Relaxed structures from a DFT study of an adlayer of atomic H on Si-terminated ZrSi2(021) (axes c < a < b)

They can include metastable forms and reference structures, such as a clean host or a free molecule. Learned potentials proposed many of the starting structures, and made any amorphous part.

A slab (H16Si36Zr18), relaxed in rev-vdW-DF2 with the first 30 atoms held:
70
Lattice="9.9472 0 0 -3.7619 9.2084 0 0 0 25" pbc="T T F"
Si 2.498 0.55 6
Si 4.559 3.619 6
Si 6.621 6.689 6
Si 7.399 1.712 6.352
Si -0.487 4.781 6.352
Si 1.575 7.851 6.352
Zr 9.669 0.187 7.045
Zr 1.783 3.256 7.045
Zr 3.845 6.326 7.045
Zr 4.782 1.242 7.301
Zr 6.844 4.311 7.301
Zr -1.041 7.381 7.301
Si -0.833 2.787 7.994
Si 1.229 5.856 7.994
Si 3.291 8.926 7.994
Si 2.007 0.879 8.345
Si 4.068 3.949 8.345
Si 6.13 7.018 8.345
Si 5.917 2.707 9.291
Si -1.969 5.777 9.291
Si 0.093 8.846 9.291
Si 8.756 0.8 9.642
Si 0.871 3.869 9.642
Si 2.932 6.939 9.642
Zr 3.141 2.345 10.335
Zr 5.202 5.414 10.335
Zr -2.683 8.484 10.335
Zr 6.14 0.33 10.591
Zr 8.202 3.4 10.591
Zr 0.316 6.469 10.591
Si 0.499 1.899 11.245
Si 2.566 4.957 11.224
Si 4.627 8.037 11.22
Si 5.453 3.02 11.64
Si -2.46 6.078 11.656
Si -0.356 9.13 11.667
Si 7.261 1.816 12.605
Si -0.67 4.905 12.628
Si 1.494 7.905 12.64
Si 2.197 2.918 12.845
Si 4.24 6.032 12.901
Si -3.577 9.104 12.892
Zr 4.539 1.42 13.66
Zr -1.306 7.514 13.68
Zr 6.555 4.455 13.795
Zr 1.657 5.48 13.828
Zr 3.764 8.691 13.837
Zr -0.357 2.542 13.863
Si 3.943 4.037 14.338
Si 5.986 7.115 14.276
Si 1.925 0.902 14.44
H 0.413 4.175 15.021
H 8.088 1.13 15.145
H 3.241 1.509 15.247
Si 1.167 8.058 15.196
Si 6.807 2.165 15.283
H 5.157 4.611 15.28
H -1.826 8.678 15.305
H 5.443 1.21 15.408
H 0.92 1.601 15.45
H 2.9 4.621 15.38
H -0.872 6.208 15.398
H 5.09 7.764 15.395
Si -1.279 4.677 15.5
H 1.516 6.511 15.539
H 2.725 8.322 15.515
H 7.061 4.919 15.677
H 0.765 8.337 16.625
H 6.895 2.2 16.791
H -1.073 4.473 16.976

A slab (H20Si36Zr18), relaxed in rev-vdW-DF2 with the first 30 atoms held:
74
Lattice="9.9472 0 0 -3.7619 9.2084 0 0 0 25" pbc="T T F"
Si 2.498 0.55 6
Si 4.559 3.619 6
Si 6.621 6.689 6
Si 7.399 1.712 6.352
Si -0.487 4.781 6.352
Si 1.575 7.851 6.352
Zr 9.669 0.187 7.045
Zr 1.783 3.256 7.045
Zr 3.845 6.326 7.045
Zr 4.782 1.242 7.301
Zr 6.844 4.311 7.301
Zr -1.041 7.381 7.301
Si -0.833 2.787 7.994
Si 1.229 5.856 7.994
Si 3.291 8.926 7.994
Si 2.007 0.879 8.345
Si 4.068 3.949 8.345
Si 6.13 7.018 8.345
Si 5.917 2.707 9.291
Si -1.969 5.777 9.291
Si 0.093 8.846 9.291
Si 8.756 0.8 9.642
Si 0.871 3.869 9.642
Si 2.932 6.939 9.642
Zr 3.141 2.345 10.335
Zr 5.202 5.414 10.335
Zr -2.683 8.484 10.335
Zr 6.14 0.33 10.591
Zr 8.202 3.4 10.591
Zr 0.316 6.469 10.591
Si 0.492 1.898 11.217
Si 2.561 4.957 11.229
Si 4.623 8.034 11.246
Si -2.416 6.07 11.641
Si -0.383 9.159 11.646
Si 5.461 3.008 11.653
Si -0.523 4.857 12.481
Si 7.23 1.819 12.71
Si 1.345 7.974 12.726
Si 4.3 6.042 12.819
Si 2.21 2.967 12.879
Si -3.666 9.132 12.912
Zr 6.579 4.485 13.693
Zr -1.368 7.561 13.695
Zr 4.49 1.399 13.757
Zr -0.386 2.581 13.824
Zr 1.713 5.567 13.891
Zr 3.678 8.5 13.925
Si 1.83 0.975 14.295
Si 3.944 3.986 14.328
Si 6.011 7.045 14.419
H -1.641 4.03 14.76
H 2.991 6.845 14.791
H 0.45 4.334 15.082
Si -0.888 5.345 15.191
H 3.877 2.62 15.258
H 5.971 5.611 15.269
H -2.68 7.626 15.276
H 5.74 1.481 15.36
H 0.989 1.617 15.438
H 3.013 4.702 15.388
H 4.964 7.683 15.414
H 7.767 0.448 15.546
H 4.194 0.482 15.546
H 6.661 3.446 15.52
H -0.69 7.784 15.571
Si 7.185 1.937 15.722
H 8.72 2.373 15.692
H 2.343 8.503 15.698
H 1.194 6.637 15.769
Si 0.835 8.192 15.926
H -1.027 5.211 16.69
H 7.074 1.861 17.221
H 0.607 8.347 17.409

A slab (H20Si36Zr18), relaxed in rev-vdW-DF2 with the first 30 atoms held:
74
Lattice="9.9472 0 0 -3.7619 9.2084 0 0 0 25" pbc="T T F"
Si 2.498 0.55 6
Si 4.559 3.619 6
Si 6.621 6.689 6
Si 7.399 1.712 6.352
Si -0.487 4.781 6.352
Si 1.575 7.851 6.352
Zr 9.669 0.187 7.045
Zr 1.783 3.256 7.045
Zr 3.845 6.326 7.045
Zr 4.782 1.242 7.301
Zr 6.844 4.311 7.301
Zr -1.041 7.381 7.301
Si -0.833 2.787 7.994
Si 1.229 5.856 7.994
Si 3.291 8.926 7.994
Si 2.007 0.879 8.345
Si 4.068 3.949 8.345
Si 6.13 7.018 8.345
Si 5.917 2.707 9.291
Si -1.969 5.777 9.291
Si 0.093 8.846 9.291
Si 8.756 0.8 9.642
Si 0.871 3.869 9.642
Si 2.932 6.939 9.642
Zr 3.141 2.345 10.335
Zr 5.202 5.414 10.335
Zr -2.683 8.484 10.335
Zr 6.14 0.33 10.591
Zr 8.202 3.4 10.591
Zr 0.316 6.469 10.591
Si 0.493 1.867 11.234
Si 2.566 4.955 11.217
Si 4.63 8.027 11.232
Si 5.45 3.024 11.636
Si -2.445 6.082 11.636
Si -0.38 9.16 11.645
Si -0.568 4.885 12.473
Si 7.201 1.832 12.696
Si 1.372 7.97 12.696
Si 2.236 2.978 12.871
Si 4.25 6.07 12.855
Si -3.594 9.148 12.947
Zr 6.533 4.494 13.697
Zr -1.334 7.527 13.656
Zr 4.51 1.433 13.767
Zr -0.414 2.593 13.811
Zr 1.609 5.541 13.814
Zr 3.702 8.626 13.874
Si 3.901 4.011 14.352
Si 6.002 7.071 14.41
Si 1.822 1.002 14.565
H 8.275 4.041 14.761
H 0.427 4.306 15.036
Si -0.89 5.336 15.174
H 0.79 2.076 15.276
H 3.809 2.618 15.269
H 5.947 5.66 15.269
H -2.663 7.571 15.256
H 4.399 0.354 15.394
H 5.596 1.626 15.422
H 2.925 4.722 15.368
H -0.543 7.697 15.448
H 4.946 7.753 15.382
H 7.63 0.488 15.52
H 6.621 3.553 15.494
Si 1.064 8.018 15.478
H 2.652 8.245 15.508
Si 7.115 2.009 15.586
H 8.692 2.36 15.605
H 1.442 6.436 15.571
H 1.96 0.527 15.998
H -0.962 5.231 16.677
H 0.993 8.072 16.985
H 7.059 1.98 17.093

A slab (H20Si36Zr18), relaxed in rev-vdW-DF2 with the first 30 atoms held:
74
Lattice="9.9472 0 0 -3.7619 9.2084 0 0 0 25" pbc="T T F"
Si 2.498 0.55 6
Si 4.559 3.619 6
Si 6.621 6.689 6
Si 7.399 1.712 6.352
Si -0.487 4.781 6.352
Si 1.575 7.851 6.352
Zr 9.669 0.187 7.045
Zr 1.783 3.256 7.045
Zr 3.845 6.326 7.045
Zr 4.782 1.242 7.301
Zr 6.844 4.311 7.301
Zr -1.041 7.381 7.301
Si -0.833 2.787 7.994
Si 1.229 5.856 7.994
Si 3.291 8.926 7.994
Si 2.007 0.879 8.345
Si 4.068 3.949 8.345
Si 6.13 7.018 8.345
Si 5.917 2.707 9.291
Si -1.969 5.777 9.291
Si 0.093 8.846 9.291
Si 8.756 0.8 9.642
Si 0.871 3.869 9.642
Si 2.932 6.939 9.642
Zr 3.141 2.345 10.335
Zr 5.202 5.414 10.335
Zr -2.683 8.484 10.335
Zr 6.14 0.33 10.591
Zr 8.202 3.4 10.591
Zr 0.316 6.469 10.591
Si 0.514 1.881 11.262
Si 2.575 4.942 11.261
Si 4.638 8.031 11.255
Si 5.442 3.024 11.645
Si -2.451 6.105 11.624
Si -0.383 9.163 11.639
Si -0.632 4.87 12.496
Si 7.204 1.844 12.695
Si 1.39 7.978 12.67
Si 2.188 2.971 12.83
Si 4.235 6.003 12.94
Si -3.609 9.145 12.924
Zr 6.591 4.508 13.639
Zr -1.315 7.562 13.653
Zr 4.412 1.462 13.757
Zr -0.409 2.592 13.812
Zr 1.548 5.555 13.798
Zr 3.711 8.648 13.866
Si 6.037 7.085 14.41
Si 3.892 4.079 14.614
Si 1.849 0.965 14.807
H 0.318 4.242 14.989
Si -1.076 5.168 15.019
H 2.496 4.608 15.247
H 6.046 5.701 15.239
H -2.62 7.581 15.241
H 4.631 0.294 15.335
H 3.171 1.887 15.268
H 0.835 2.105 15.298
H 5.472 1.896 15.358
H 6.735 3.733 15.434
H -0.521 7.725 15.442
H 5.003 7.799 15.378
H 7.408 0.581 15.494
Si 7.063 2.15 15.491
Si 1.083 7.931 15.504
H 2.687 8.102 15.475
H 8.667 2.386 15.58
H 1.389 6.343 15.601
H 4.38 4.209 16.041
H 1.717 0.368 16.188
H -1.105 5.201 16.531
H 6.959 2.186 16.994
H 1.029 8.028 17.006

A slab (H20Si36Zr18), relaxed in rev-vdW-DF2 with the first 30 atoms held:
74
Lattice="9.9472 0 0 -3.7619 9.2084 0 0 0 25" pbc="T T F"
Si 2.498 0.55 6
Si 4.559 3.619 6
Si 6.621 6.689 6
Si 7.399 1.712 6.352
Si -0.487 4.781 6.352
Si 1.575 7.851 6.352
Zr 9.669 0.187 7.045
Zr 1.783 3.256 7.045
Zr 3.845 6.326 7.045
Zr 4.782 1.242 7.301
Zr 6.844 4.311 7.301
Zr -1.041 7.381 7.301
Si -0.833 2.787 7.994
Si 1.229 5.856 7.994
Si 3.291 8.926 7.994
Si 2.007 0.879 8.345
Si 4.068 3.949 8.345
Si 6.13 7.018 8.345
Si 5.917 2.707 9.291
Si -1.969 5.777 9.291
Si 0.093 8.846 9.291
Si 8.756 0.8 9.642
Si 0.871 3.869 9.642
Si 2.932 6.939 9.642
Zr 3.141 2.345 10.335
Zr 5.202 5.414 10.335
Zr -2.683 8.484 10.335
Zr 6.14 0.33 10.591
Zr 8.202 3.4 10.591
Zr 0.316 6.469 10.591
Si 0.496 1.885 11.242
Si 2.557 4.948 11.213
Si 4.618 8.034 11.243
Si 5.451 3.037 11.642
Si -2.426 6.075 11.637
Si -0.381 9.167 11.637
Si 7.256 1.812 12.597
Si -0.635 4.905 12.72
Si 1.346 8.036 12.764
Si 2.219 3.028 12.885
Si 4.339 6.071 12.852
Si -3.584 9.113 12.866
Zr 4.513 1.48 13.581
Zr -1.348 7.548 13.629
Zr 6.64 4.449 13.836
Zr 3.748 8.573 13.848
Zr -0.436 2.438 13.875
Zr 1.797 5.657 13.856
Si 3.955 3.998 14.32
Si 1.942 0.889 14.362
Si 6.014 7.058 14.376
H 2.687 7.165 14.938
H 8.412 0.984 15.01
H 6.103 0.955 15.129
H 3.871 2.552 15.206
H -1.96 8.655 15.215
H 5.855 5.642 15.269
H 0.966 1.583 15.388
Si 7.168 2.16 15.359
H 6.125 3.431 15.447
H 3.07 4.738 15.39
H -0.932 6.764 15.432
H 5.071 7.783 15.407
H -0.305 3.584 15.542
H 7.741 4.852 15.466
Si -0.656 5.178 15.589
H 0.921 5.469 15.622
H 7.271 2.038 16.855
H 0.818 8.321 16.915
H -0.706 5.225 17.094
H 3.198 8.575 17.366
Si 1.929 7.95 17.841
H 2.092 6.47 17.879
H 1.621 8.454 19.211

A slab (H21Si36Zr18), relaxed in rev-vdW-DF2 with the first 30 atoms held:
75
Lattice="9.9472 0 0 -3.7619 9.2084 0 0 0 25" pbc="T T F"
Si 2.498 0.55 6
Si 4.559 3.619 6
Si 6.621 6.689 6
Si 7.399 1.712 6.352
Si -0.487 4.781 6.352
Si 1.575 7.851 6.352
Zr 9.669 0.187 7.045
Zr 1.783 3.256 7.045
Zr 3.845 6.326 7.045
Zr 4.782 1.242 7.301
Zr 6.844 4.311 7.301
Zr -1.041 7.381 7.301
Si -0.833 2.787 7.994
Si 1.229 5.856 7.994
Si 3.291 8.926 7.994
Si 2.007 0.879 8.345
Si 4.068 3.949 8.345
Si 6.13 7.018 8.345
Si 5.917 2.707 9.291
Si -1.969 5.777 9.291
Si 0.093 8.846 9.291
Si 8.756 0.8 9.642
Si 0.871 3.869 9.642
Si 2.932 6.939 9.642
Zr 3.141 2.345 10.335
Zr 5.202 5.414 10.335
Zr -2.683 8.484 10.335
Zr 6.14 0.33 10.591
Zr 8.202 3.4 10.591
Zr 0.316 6.469 10.591
Si 0.492 1.852 11.29
Si 2.575 4.95 11.28
Si 4.645 8.024 11.293
Si 5.436 2.991 11.64
Si -2.446 6.111 11.606
Si -0.403 9.146 11.642
Si -0.611 4.862 12.519
Si 7.202 1.859 12.731
Si 1.371 7.953 12.721
Si 2.198 3.004 12.834
Si 4.262 6.057 12.9
Si -3.602 9.133 12.884
Zr 6.588 4.532 13.505
Zr 4.367 1.328 13.724
Zr -1.342 7.521 13.677
Zr -0.409 2.535 13.881
Zr 1.603 5.522 13.872
Zr 3.728 8.7 13.876
H 6.326 1.155 14.188
Si 4.06 3.999 14.37
Si 1.698 0.795 14.872
H 8.004 3.893 14.899
Si 6.062 6.915 14.866
H 0.289 4.278 15.096
H 3.046 1.513 15.237
H 0.997 2.195 15.215
H 4.332 2.64 15.241
H 5.419 4.46 15.171
Si -1.073 5.265 15.179
H 5.086 8.124 15.221
H -2.529 7.679 15.272
H 3.044 4.634 15.393
H -0.437 7.814 15.423
H 4.719 0.457 15.457
Si 1.175 8.068 15.53
H 1.465 6.472 15.611
H 2.789 8.314 15.594
H -0.9 2.312 15.898
Si 8.016 1.135 16.055
H 1.43 0.349 16.288
H 5.901 6.439 16.291
H 6.857 1.947 16.565
H -1.17 5.197 16.685
H 1.083 8.12 17.034
H 8.664 0.515 17.26

A slab (H21Si36Zr18), relaxed in rev-vdW-DF2 with the first 30 atoms held:
75
Lattice="9.9472 0 0 -3.7619 9.2084 0 0 0 25" pbc="T T F"
Si 2.498 0.55 6
Si 4.559 3.619 6
Si 6.621 6.689 6
Si 7.399 1.712 6.352
Si -0.487 4.781 6.352
Si 1.575 7.851 6.352
Zr 9.669 0.187 7.045
Zr 1.783 3.256 7.045
Zr 3.845 6.326 7.045
Zr 4.782 1.242 7.301
Zr 6.844 4.311 7.301
Zr -1.041 7.381 7.301
Si -0.833 2.787 7.994
Si 1.229 5.856 7.994
Si 3.291 8.926 7.994
Si 2.007 0.879 8.345
Si 4.068 3.949 8.345
Si 6.13 7.018 8.345
Si 5.917 2.707 9.291
Si -1.969 5.777 9.291
Si 0.093 8.846 9.291
Si 8.756 0.8 9.642
Si 0.871 3.869 9.642
Si 2.932 6.939 9.642
Zr 3.141 2.345 10.335
Zr 5.202 5.414 10.335
Zr -2.683 8.484 10.335
Zr 6.14 0.33 10.591
Zr 8.202 3.4 10.591
Zr 0.316 6.469 10.591
Si 0.488 1.867 11.239
Si 2.551 4.954 11.236
Si 4.627 8.039 11.247
Si 5.458 3.013 11.637
Si -2.439 6.076 11.624
Si -0.386 9.162 11.643
Si -0.567 4.914 12.5
Si 7.204 1.803 12.701
Si 1.347 7.986 12.706
Si 4.288 6.048 12.809
Si 2.211 3.02 12.873
Si -3.635 9.148 12.956
Zr -1.361 7.526 13.645
Zr 6.565 4.48 13.693
Zr 4.453 1.432 13.771
Zr -0.43 2.617 13.813
Zr 1.701 5.613 13.887
Zr 3.677 8.515 13.905
Si 3.91 4.014 14.331
Si 6.002 7.04 14.404
Si 1.767 1.013 14.544
H 8.274 4.059 14.805
H 2.978 6.879 14.796
H 0.427 4.373 15.075
Si -0.897 5.367 15.206
H -2.679 7.55 15.249
H 0.788 2.131 15.262
H 3.844 2.654 15.273
H 5.94 5.606 15.256
H 5.642 1.541 15.364
H 2.994 4.743 15.395
H 4.968 7.7 15.4
H 4.094 0.509 15.479
H 7.651 0.452 15.543
H 6.605 3.498 15.472
H -0.718 7.766 15.506
Si 7.136 1.97 15.6
H 8.702 2.342 15.62
H 1.182 6.656 15.748
H 2.287 8.556 15.672
Si 0.792 8.21 15.836
H 1.832 0.508 15.97
H -1.013 5.265 16.709
H 7.037 1.969 17.104
H 0.5 8.401 17.303

A slab (H21Si36Zr18), relaxed in rev-vdW-DF2 with the first 30 atoms held:
75
Lattice="9.9472 0 0 -3.7619 9.2084 0 0 0 25" pbc="T T F"
Si 2.498 0.55 6
Si 4.559 3.619 6
Si 6.621 6.689 6
Si 7.399 1.712 6.352
Si -0.487 4.781 6.352
Si 1.575 7.851 6.352
Zr 9.669 0.187 7.045
Zr 1.783 3.256 7.045
Zr 3.845 6.326 7.045
Zr 4.782 1.242 7.301
Zr 6.844 4.311 7.301
Zr -1.041 7.381 7.301
Si -0.833 2.787 7.994
Si 1.229 5.856 7.994
Si 3.291 8.926 7.994
Si 2.007 0.879 8.345
Si 4.068 3.949 8.345
Si 6.13 7.018 8.345
Si 5.917 2.707 9.291
Si -1.969 5.777 9.291
Si 0.093 8.846 9.291
Si 8.756 0.8 9.642
Si 0.871 3.869 9.642
Si 2.932 6.939 9.642
Zr 3.141 2.345 10.335
Zr 5.202 5.414 10.335
Zr -2.683 8.484 10.335
Zr 6.14 0.33 10.591
Zr 8.202 3.4 10.591
Zr 0.316 6.469 10.591
Si 0.514 1.88 11.263
Si 2.57 4.944 11.26
Si 4.636 8.026 11.259
Si 5.446 3.023 11.649
Si -2.448 6.097 11.629
Si -0.396 9.172 11.636
Si -0.622 4.868 12.497
Si 7.212 1.847 12.682
Si 1.348 8.003 12.692
Si 2.179 2.97 12.829
Si 4.348 5.89 12.894
Si -3.603 9.158 12.933
Zr 6.602 4.504 13.674
Zr -1.324 7.574 13.655
Zr 4.395 1.452 13.772
Zr -0.414 2.591 13.82
Zr 1.561 5.556 13.806
H 3.286 6.67 13.915
Zr 3.703 8.652 13.884
Si 6.067 7.082 14.422
Si 3.914 4.003 14.668
Si 1.838 0.979 14.79
H 0.343 4.235 14.978
Si -1.047 5.175 15.017
H 5.552 1.821 15.34
H 3.167 1.942 15.259
H 0.834 2.124 15.301
H 2.54 4.616 15.257
H 6.073 5.712 15.279
H -2.613 7.601 15.263
H 4.532 0.339 15.395
H -0.532 7.696 15.447
H 4.984 7.77 15.366
H 7.562 0.609 15.464
Si 7.112 2.16 15.513
H 6.717 3.721 15.476
Si 1.056 7.981 15.515
H 2.647 8.252 15.519
H 8.703 2.46 15.615
H 1.428 6.399 15.585
H 4.417 4.2 16.084
H 1.72 0.386 16.176
H -1.042 5.222 16.529
H 7.003 2.136 17.015
H 0.988 8.033 17.019
